Relaxed crystal structures

Dy4Ni2InGe4 (C2/m), relaxed in PBE:
{"group": "C2/m", "cell": {"a": 15.536, "b": 4.244, "c": 7.055, "beta": 108.7}, "sites": [["Dy", "4i", 0.3445, 0, 0.0618], ["Dy", "4i", 0.4077, 0, 0.6081], ["Ni", "4i", 0.216, 0, 0.648], ["In", "2a", 0, 0, 0], ["Ge", "4i", 0.0649, 0, 0.663], ["Ge", "4i", 0.205, 0, 0.2763]]}

DyPtGe (Pnma), relaxed in PBE:
{"group": "Pnma", "cell": {"a": 7.043, "b": 4.38, "c": 7.632}, "sites": [["Dy", "4c", -0.0029, 0.25, 0.7038], ["Pt", "4c", 0.205, 0.25, 0.0838], ["Ge", "4c", 0.3105, 0.25, 0.4113]]}

BaPtGe (P213), relaxed in PBE:
{"group": "P2_13", "cell": {"a": 6.839}, "sites": [["Ba", "4a", 0.1376, 0.1376, 0.1376], ["Pt", "4a", 0.4098, 0.4098, 0.4098], ["Ge", "4a", 0.842, 0.842, 0.842]]}

BaMgGe (P4/nmm), relaxed in PBE:
{"group": "P4/nmm", "origin": 2, "cell": {"a": 4.69, "c": 7.955}, "sites": [["Ba", "2c", 0.25, 0.25, 0.6642], ["Mg", "2a", 0.75, 0.25, 0], ["Ge", "2c", 0.25, 0.25, 0.2074]]}

LaIrGe (P213), relaxed in PBE:
{"group": "P2_13", "cell": {"a": 6.54}, "sites": [["La", "4a", 0.1333, 0.1333, 0.1333], ["Ir", "4a", 0.4376, 0.4376, 0.4376], ["Ge", "4a", 0.8375, 0.8375, 0.8375]]}

BaPdGe (P213), relaxed in PBE:
{"group": "P2_13", "cell": {"a": 6.852}, "sites": [["Ba", "4a", 0.1365, 0.1365, 0.1365], ["Pd", "4a", 0.4085, 0.4085, 0.4085], ["Ge", "4a", 0.8403, 0.8403, 0.8403]]}

SrPtGe (Pnma), relaxed in PBE:
{"group": "Pnma", "cell": {"a": 7.55, "b": 4.612, "c": 7.605}, "sites": [["Sr", "4c", -0.0094, 0.25, 0.6901], ["Pt", "4c", 0.1919, 0.25, 0.098], ["Ge", "4c", 0.3282, 0.25, 0.4194]]}

BaZnGe (P63/mmc), relaxed in PBE:
{"group": "P6_3/mmc", "cell": {"a": 4.461, "c": 9.812}, "sites": [["Ba", "2a", 0, 0, 0], ["Zn", "2c", "1/3", "2/3", 0.25], ["Ge", "2d", "1/3", "2/3", 0.75]]}

Ba2Pt2Ge (C2/c), no spin, relaxed in PBE:
{"group": "C2/c", "cell": {"a": 10.13, "b": 6.233, "c": 8.479, "beta": 101.99}, "sites": [["Ba", "8f", 0.3483, 0.1272, 0.3498], ["Pt", "8f", 0.1248, 0.1262, -0.0002], ["Ge", "4e", 0, 0.1007, 0.25]]}
